Relaxed structures from a DFT study of the etch step *MoO + *F → MoOF(g) (the Mo is an adatom, and takes F from the terrace) on Mo(110) with 3.6 F per nm² on its terrace

They can include metastable forms and reference structures, such as a clean host or a free molecule. Learned potentials proposed many of the starting structures, and made any amorphous part.

A slab (F4Mo65O), relaxed in r2SCAN+rVV10 with the first 32 atoms held:
70
Lattice="10.8912 0 0 -3.6304 10.2683 0 0 0 20" pbc="T T F"
Mo 0.908 1.284 6
Mo 3.63 1.284 6
Mo 6.353 1.284 6
Mo 9.076 1.284 6
Mo 0 3.851 6
Mo 2.723 3.851 6
Mo 5.446 3.851 6
Mo 8.168 3.851 6
Mo -0.908 6.418 6
Mo 1.815 6.418 6
Mo 4.538 6.418 6
Mo 7.261 6.418 6
Mo -1.815 8.985 6
Mo 0.908 8.985 6
Mo 3.63 8.985 6
Mo 6.353 8.985 6
Mo 0 0 8.223
Mo 2.723 0 8.223
Mo 5.446 0 8.223
Mo 8.168 0 8.223
Mo -0.908 2.567 8.223
Mo 1.815 2.567 8.223
Mo 4.538 2.567 8.223
Mo 7.261 2.567 8.223
Mo -1.815 5.134 8.223
Mo 0.908 5.134 8.223
Mo 3.63 5.134 8.223
Mo 6.353 5.134 8.223
Mo -2.723 7.701 8.223
Mo 0 7.701 8.223
Mo 2.723 7.701 8.223
Mo 5.446 7.701 8.223
Mo -0.007 3.821 10.432
Mo 2.732 3.844 10.423
Mo 1.821 6.424 10.428
Mo 4.536 6.433 10.446
Mo 0.915 8.988 10.44
Mo 3.662 9.002 10.413
Mo 6.37 8.966 10.429
Mo 0.907 1.28 10.469
Mo 3.64 1.277 10.469
Mo 6.356 1.283 10.469
Mo 9.094 1.281 10.457
Mo 5.457 3.839 10.481
Mo 8.172 3.842 10.467
Mo -0.899 6.397 10.481
Mo 7.278 6.415 10.485
Mo -1.804 8.966 10.48
Mo 4.576 10.244 12.517
Mo -0.924 2.614 12.59
Mo 1.915 2.552 12.642
Mo 4.448 2.623 12.627
Mo 0.98 5.121 12.6
Mo 6.357 5.128 12.555
Mo 2.672 7.794 12.569
Mo 8.05 7.77 12.643
Mo -3.591 10.183 12.627
Mo -0.824 10.182 12.571
Mo 1.846 10.243 12.631
Mo 7.381 2.434 12.677
Mo -1.663 5.105 12.673
Mo 3.703 5.07 12.683
Mo 5.444 7.593 12.677
Mo 0.039 7.66 12.724
F 0.353 1.685 14.035
O 3.882 6.762 13.955
F 5.746 1.832 14.098
F 7.52 4.247 14.062
F -1.7 6.814 14.137
Mo 1.874 6.412 14.425

A slab (F4Mo65O), relaxed in r2SCAN+rVV10 with the first 32 atoms held:
70
Lattice="10.8912 0 0 -3.6304 10.2683 0 0 0 20" pbc="T T F"
Mo 0.908 1.284 6
Mo 3.63 1.284 6
Mo 6.353 1.284 6
Mo 9.076 1.284 6
Mo 0 3.851 6
Mo 2.723 3.851 6
Mo 5.446 3.851 6
Mo 8.168 3.851 6
Mo -0.908 6.418 6
Mo 1.815 6.418 6
Mo 4.538 6.418 6
Mo 7.261 6.418 6
Mo -1.815 8.985 6
Mo 0.908 8.985 6
Mo 3.63 8.985 6
Mo 6.353 8.985 6
Mo 0 0 8.223
Mo 2.723 0 8.223
Mo 5.446 0 8.223
Mo 8.168 0 8.223
Mo -0.908 2.567 8.223
Mo 1.815 2.567 8.223
Mo 4.538 2.567 8.223
Mo 7.261 2.567 8.223
Mo -1.815 5.134 8.223
Mo 0.908 5.134 8.223
Mo 3.63 5.134 8.223
Mo 6.353 5.134 8.223
Mo -2.723 7.701 8.223
Mo 0 7.701 8.223
Mo 2.723 7.701 8.223
Mo 5.446 7.701 8.223
Mo 0.008 3.807 10.419
Mo 1.812 6.423 10.432
Mo 4.546 6.431 10.431
Mo 3.654 9.005 10.426
Mo 0.918 1.28 10.459
Mo 3.626 1.279 10.454
Mo 6.353 1.298 10.457
Mo 9.097 1.28 10.451
Mo 2.724 3.84 10.464
Mo 5.428 3.863 10.468
Mo 8.142 3.862 10.465
Mo -0.945 6.433 10.483
Mo 7.248 6.43 10.483
Mo -1.817 8.973 10.479
Mo 0.923 8.985 10.454
Mo 6.372 8.979 10.451
Mo 2.8 0.05 12.545
Mo 4.506 10.264 12.542
Mo 4.584 2.546 12.607
Mo 7.353 2.463 12.614
Mo 9.903 2.643 12.579
Mo 9.101 5.046 12.571
Mo 0.816 5.168 12.572
Mo 2.709 7.691 12.613
Mo 5.439 7.687 12.587
Mo 1.81 10.238 12.597
Mo -3.555 10.252 12.612
Mo 1.968 2.624 12.713
Mo 3.618 5.152 12.688
Mo 6.191 5.16 12.657
Mo -2.73 7.877 12.732
Mo 0.044 7.675 12.779
F 0.28 1.759 14.035
O 2.156 4.365 13.985
F 7.808 5.844 14.021
F 6.133 3.349 14.098
F -1.371 7.836 14.34
Mo 1.784 6.424 14.435

A slab (F4Mo65O), relaxed in r2SCAN+rVV10 with the first 32 atoms held:
70
Lattice="10.8912 0 0 -3.6304 10.2683 0 0 0 20" pbc="T T F"
Mo 0.908 1.284 6
Mo 3.63 1.284 6
Mo 6.353 1.284 6
Mo 9.076 1.284 6
Mo 0 3.851 6
Mo 2.723 3.851 6
Mo 5.446 3.851 6
Mo 8.168 3.851 6
Mo -0.908 6.418 6
Mo 1.815 6.418 6
Mo 4.538 6.418 6
Mo 7.261 6.418 6
Mo -1.815 8.985 6
Mo 0.908 8.985 6
Mo 3.63 8.985 6
Mo 6.353 8.985 6
Mo 0 0 8.223
Mo 2.723 0 8.223
Mo 5.446 0 8.223
Mo 8.168 0 8.223
Mo -0.908 2.567 8.223
Mo 1.815 2.567 8.223
Mo 4.538 2.567 8.223
Mo 7.261 2.567 8.223
Mo -1.815 5.134 8.223
Mo 0.908 5.134 8.223
Mo 3.63 5.134 8.223
Mo 6.353 5.134 8.223
Mo -2.723 7.701 8.223
Mo 0 7.701 8.223
Mo 2.723 7.701 8.223
Mo 5.446 7.701 8.223
Mo -0.003 3.836 10.423
Mo 8.179 3.842 10.428
Mo 2.717 3.853 10.429
Mo 1.819 6.434 10.433
Mo 0.908 8.984 10.421
Mo 3.667 9.006 10.429
Mo 6.354 8.978 10.401
Mo 0.91 1.28 10.483
Mo 3.633 1.278 10.474
Mo 6.363 1.282 10.494
Mo 9.079 1.285 10.479
Mo 5.448 3.841 10.459
Mo -0.903 6.409 10.47
Mo 4.537 6.432 10.462
Mo 7.26 6.425 10.473
Mo -1.807 8.976 10.482
Mo 6.444 5.042 12.543
Mo 4.483 2.636 12.606
Mo 9.921 2.699 12.557
Mo -1.735 5.138 12.646
Mo 0.978 5.093 12.603
Mo 8.041 7.727 12.604
Mo 2.665 7.793 12.579
Mo -0.832 10.21 12.603
Mo 4.71 10.167 12.585
Mo 1.872 2.565 12.653
Mo 7.251 2.619 12.682
Mo 3.708 5.076 12.676
Mo 0.047 7.692 12.746
Mo 5.397 7.679 12.709
Mo -3.593 10.164 12.653
Mo 1.73 10.221 12.651
F 5.778 1.63 14.039
O 3.898 6.76 13.959
F 1.447 0.827 14.076
F 8.467 1.577 14.091
F -1.623 6.844 14.104
Mo 1.872 6.394 14.423

A slab (F4Mo65O), relaxed in r2SCAN+rVV10 with the first 32 atoms held:
70
Lattice="10.8912 0 0 -3.6304 10.2683 0 0 0 22.5" pbc="T T F"
Mo 0.908 1.284 6
Mo 3.63 1.284 6
Mo 6.353 1.284 6
Mo 9.076 1.284 6
Mo 0 3.851 6
Mo 2.723 3.851 6
Mo 5.446 3.851 6
Mo 8.168 3.851 6
Mo -0.908 6.418 6
Mo 1.815 6.418 6
Mo 4.538 6.418 6
Mo 7.261 6.418 6
Mo -1.815 8.985 6
Mo 0.908 8.985 6
Mo 3.63 8.985 6
Mo 6.353 8.985 6
Mo 0 0 8.223
Mo 2.723 0 8.223
Mo 5.446 0 8.223
Mo 8.168 0 8.223
Mo -0.908 2.567 8.223
Mo 1.815 2.567 8.223
Mo 4.538 2.567 8.223
Mo 7.261 2.567 8.223
Mo -1.815 5.134 8.223
Mo 0.908 5.134 8.223
Mo 3.63 5.134 8.223
Mo 6.353 5.134 8.223
Mo -2.723 7.701 8.223
Mo 0 7.701 8.223
Mo 2.723 7.701 8.223
Mo 5.446 7.701 8.223
Mo -0.007 3.821 10.432
Mo 2.731 3.844 10.424
Mo 1.821 6.425 10.428
Mo 4.536 6.432 10.445
Mo 0.916 8.988 10.439
Mo 3.662 9.002 10.412
Mo 6.37 8.966 10.429
Mo 0.907 1.28 10.469
Mo 3.64 1.277 10.47
Mo 6.357 1.282 10.47
Mo 9.094 1.281 10.457
Mo 5.457 3.839 10.481
Mo 8.172 3.841 10.467
Mo -0.9 6.397 10.481
Mo 7.278 6.414 10.485
Mo -1.804 8.966 10.48
Mo 4.578 10.243 12.516
Mo -0.924 2.613 12.59
Mo 1.915 2.553 12.642
Mo 4.447 2.623 12.627
Mo 0.98 5.121 12.599
Mo 6.357 5.128 12.555
Mo 2.673 7.794 12.568
Mo 8.05 7.769 12.643
Mo -3.592 10.183 12.628
Mo -0.823 10.182 12.571
Mo 1.845 10.244 12.633
Mo 7.381 2.435 12.677
Mo -1.664 5.105 12.673
Mo 3.703 5.07 12.683
Mo 5.445 7.594 12.676
Mo 0.04 7.662 12.726
F 0.353 1.683 14.034
O 3.883 6.764 13.955
F 5.742 1.831 14.099
F 7.519 4.246 14.063
F -1.7 6.812 14.136
Mo 1.875 6.411 14.425

A slab (F3Mo64), relaxed in r2SCAN+rVV10 with the first 32 atoms held:
67
Lattice="10.8912 0 0 -3.6304 10.2683 0 0 0 22.5" pbc="T T F"
Mo 0.908 1.284 6
Mo 3.63 1.284 6
Mo 6.353 1.284 6
Mo 9.076 1.284 6
Mo 0 3.851 6
Mo 2.723 3.851 6
Mo 5.446 3.851 6
Mo 8.168 3.851 6
Mo -0.908 6.418 6
Mo 1.815 6.418 6
Mo 4.538 6.418 6
Mo 7.261 6.418 6
Mo -1.815 8.985 6
Mo 0.908 8.985 6
Mo 3.63 8.985 6
Mo 6.353 8.985 6
Mo 0 0 8.223
Mo 2.723 0 8.223
Mo 5.446 0 8.223
Mo 8.168 0 8.223
Mo -0.908 2.567 8.223
Mo 1.815 2.567 8.223
Mo 4.538 2.567 8.223
Mo 7.261 2.567 8.223
Mo -1.815 5.134 8.223
Mo 0.908 5.134 8.223
Mo 3.63 5.134 8.223
Mo 6.353 5.134 8.223
Mo -2.723 7.701 8.223
Mo 0 7.701 8.223
Mo 2.723 7.701 8.223
Mo 5.446 7.701 8.223
Mo 2.727 3.857 10.433
Mo 4.526 6.419 10.433
Mo 0.916 8.975 10.448
Mo 3.631 8.984 10.449
Mo 6.358 8.968 10.436
Mo 0.912 1.283 10.462
Mo 3.641 1.284 10.467
Mo 6.36 1.278 10.472
Mo 9.091 1.278 10.451
Mo 0.007 3.843 10.457
Mo 5.459 3.842 10.485
Mo 8.173 3.848 10.464
Mo -0.903 6.407 10.454
Mo 1.813 6.416 10.452
Mo 7.265 6.408 10.47
Mo -1.811 8.98 10.458
Mo 1.881 2.543 12.625
Mo 4.423 2.61 12.608
Mo 9.952 2.562 12.597
Mo -1.745 5.089 12.625
Mo 0.879 5.149 12.569
Mo 3.661 5.113 12.587
Mo 6.267 5.209 12.601
Mo -2.713 7.738 12.567
Mo 0.012 7.694 12.599
Mo 2.736 7.727 12.571
Mo 5.474 7.681 12.59
Mo -3.607 10.235 12.632
Mo -0.829 10.185 12.563
Mo 1.857 10.247 12.636
Mo 4.589 10.23 12.559
Mo 7.389 2.482 12.666
F 0.34 1.684 14.069
F 5.731 1.771 14.059
F 7.483 4.277 14.059

A slab (F4Mo65O), relaxed in r2SCAN+rVV10 with the first 32 atoms held:
70
Lattice="10.8912 0 0 -3.6304 10.2683 0 0 0 22.5" pbc="T T F"
Mo 0.908 1.284 6
Mo 3.63 1.284 6
Mo 6.353 1.284 6
Mo 9.076 1.284 6
Mo 0 3.851 6
Mo 2.723 3.851 6
Mo 5.446 3.851 6
Mo 8.168 3.851 6
Mo -0.908 6.418 6
Mo 1.815 6.418 6
Mo 4.538 6.418 6
Mo 7.261 6.418 6
Mo -1.815 8.985 6
Mo 0.908 8.985 6
Mo 3.63 8.985 6
Mo 6.353 8.985 6
Mo 0 0 8.223
Mo 2.723 0 8.223
Mo 5.446 0 8.223
Mo 8.168 0 8.223
Mo -0.908 2.567 8.223
Mo 1.815 2.567 8.223
Mo 4.538 2.567 8.223
Mo 7.261 2.567 8.223
Mo -1.815 5.134 8.223
Mo 0.908 5.134 8.223
Mo 3.63 5.134 8.223
Mo 6.353 5.134 8.223
Mo -2.723 7.701 8.223
Mo 0 7.701 8.223
Mo 2.723 7.701 8.223
Mo 5.446 7.701 8.223
Mo 0.908 1.234 10.425
Mo 2.723 3.846 10.427
Mo -0.034 3.861 10.448
Mo 5.451 3.867 10.437
Mo 1.823 6.426 10.449
Mo 4.563 6.442 10.423
Mo 3.633 1.27 10.464
Mo 6.338 1.301 10.476
Mo 9.05 1.296 10.464
Mo 8.161 3.863 10.471
Mo -0.905 6.416 10.462
Mo 7.287 6.418 10.463
Mo -1.8 8.978 10.483
Mo 0.904 8.983 10.455
Mo 3.631 8.998 10.461
Mo 6.375 8.979 10.456
Mo 1.684 2.579 12.521
Mo 10.801 0.056 12.584
Mo -0.864 2.514 12.586
Mo 3.619 5.112 12.618
Mo 6.307 5.13 12.591
Mo 9.048 5.19 12.639
Mo -2.646 7.662 12.625
Mo 0.079 7.682 12.586
Mo 2.712 7.693 12.595
Mo 5.406 7.69 12.552
Mo 1.843 10.238 12.612
Mo 4.638 10.186 12.616
Mo 2.889 0.068 12.725
Mo 4.527 2.582 12.685
Mo 7.114 2.605 12.66
Mo 0.947 5.148 12.678
O 3.029 1.921 13.977
F 8.806 3.435 14.049
F -2.427 9.451 14.027
F 7.037 0.817 14.084
Mo 2.633 3.883 14.513
F 2.284 4.862 16.071

A slab (F4Mo65O), relaxed in r2SCAN+rVV10 with the first 32 atoms held:
70
Lattice="10.8912 0 0 -3.6304 10.2683 0 0 0 22.5" pbc="T T F"
Mo 0.908 1.284 6
Mo 3.63 1.284 6
Mo 6.353 1.284 6
Mo 9.076 1.284 6
Mo 0 3.851 6
Mo 2.723 3.851 6
Mo 5.446 3.851 6
Mo 8.168 3.851 6
Mo -0.908 6.418 6
Mo 1.815 6.418 6
Mo 4.538 6.418 6
Mo 7.261 6.418 6
Mo -1.815 8.985 6
Mo 0.908 8.985 6
Mo 3.63 8.985 6
Mo 6.353 8.985 6
Mo 0 0 8.223
Mo 2.723 0 8.223
Mo 5.446 0 8.223
Mo 8.168 0 8.223
Mo -0.908 2.567 8.223
Mo 1.815 2.567 8.223
Mo 4.538 2.567 8.223
Mo 7.261 2.567 8.223
Mo -1.815 5.134 8.223
Mo 0.908 5.134 8.223
Mo 3.63 5.134 8.223
Mo 6.353 5.134 8.223
Mo -2.723 7.701 8.223
Mo 0 7.701 8.223
Mo 2.723 7.701 8.223
Mo 5.446 7.701 8.223
Mo 0.885 1.245 10.422
Mo 3.648 1.266 10.433
Mo 2.714 3.845 10.436
Mo 5.443 3.865 10.444
Mo 1.817 6.434 10.445
Mo 4.553 6.45 10.424
Mo 7.266 6.416 10.444
Mo 6.341 1.298 10.477
Mo 9.048 1.297 10.46
Mo -0.016 3.84 10.485
Mo 8.166 3.853 10.478
Mo -0.913 6.415 10.464
Mo -1.808 8.977 10.467
Mo 0.905 8.995 10.452
Mo 3.621 9.01 10.469
Mo 6.374 8.982 10.458
Mo 1.858 2.472 12.532
Mo 5.378 0.06 12.627
Mo 10.796 0.063 12.597
Mo 3.608 5.119 12.624
Mo 6.3 5.146 12.593
Mo 8.941 5.228 12.637
Mo 0.067 7.632 12.607
Mo -2.68 7.65 12.628
Mo 2.695 7.7 12.586
Mo 5.379 7.699 12.554
Mo -0.819 10.248 12.625
Mo 4.631 10.228 12.597
Mo -0.779 2.541 12.688
Mo 4.495 2.643 12.691
Mo 7.174 2.657 12.651
Mo 0.852 5.196 12.678
O 0.747 3.558 13.947
F 7.005 0.864 14.047
F -2.421 9.416 14.028
F 8.825 3.498 14.079
Mo 2.698 3.871 14.513
F 3.708 3.914 16.088

A slab (F4Mo65O), relaxed in r2SCAN+rVV10 with the first 32 atoms held:
70
Lattice="10.8912 0 0 -3.6304 10.2683 0 0 0 22.5" pbc="T T F"
Mo 0.908 1.284 6
Mo 3.63 1.284 6
Mo 6.353 1.284 6
Mo 9.076 1.284 6
Mo 0 3.851 6
Mo 2.723 3.851 6
Mo 5.446 3.851 6
Mo 8.168 3.851 6
Mo -0.908 6.418 6
Mo 1.815 6.418 6
Mo 4.538 6.418 6
Mo 7.261 6.418 6
Mo -1.815 8.985 6
Mo 0.908 8.985 6
Mo 3.63 8.985 6
Mo 6.353 8.985 6
Mo 0 0 8.223
Mo 2.723 0 8.223
Mo 5.446 0 8.223
Mo 8.168 0 8.223
Mo -0.908 2.567 8.223
Mo 1.815 2.567 8.223
Mo 4.538 2.567 8.223
Mo 7.261 2.567 8.223
Mo -1.815 5.134 8.223
Mo 0.908 5.134 8.223
Mo 3.63 5.134 8.223
Mo 6.353 5.134 8.223
Mo -2.723 7.701 8.223
Mo 0 7.701 8.223
Mo 2.723 7.701 8.223
Mo 5.446 7.701 8.223
Mo 0.889 1.252 10.402
Mo 2.733 3.84 10.426
Mo -0.011 3.854 10.43
Mo 1.827 6.419 10.446
Mo 4.556 6.444 10.41
Mo 3.633 8.987 10.443
Mo 6.348 8.993 10.443
Mo 3.633 1.265 10.485
Mo 6.361 1.27 10.453
Mo 9.062 1.29 10.453
Mo 8.173 3.848 10.478
Mo 5.469 3.855 10.463
Mo -0.883 6.405 10.478
Mo 7.289 6.41 10.491
Mo -1.796 8.967 10.479
Mo 0.91 8.977 10.483
Mo 1.717 2.556 12.54
Mo 8.142 0.018 12.588
Mo -0.866 2.569 12.575
Mo 3.644 5.093 12.619
Mo 6.324 5.176 12.589
Mo 2.757 7.65 12.585
Mo 5.475 7.653 12.571
Mo 8.105 7.785 12.599
Mo -3.604 10.238 12.562
Mo 1.934 10.17 12.636
Mo 2.688 0.089 12.665
Mo 4.635 2.491 12.658
Mo 7.247 2.526 12.666
Mo -1.674 5.108 12.668
Mo 0.976 5.118 12.672
Mo 0.08 7.624 12.678
O 3.124 1.875 13.945
F 7.587 4.256 14.054
F -1.562 6.916 14.096
F 0.372 9.436 14.067
Mo 2.785 3.811 14.508
F 2.48 4.797 16.07
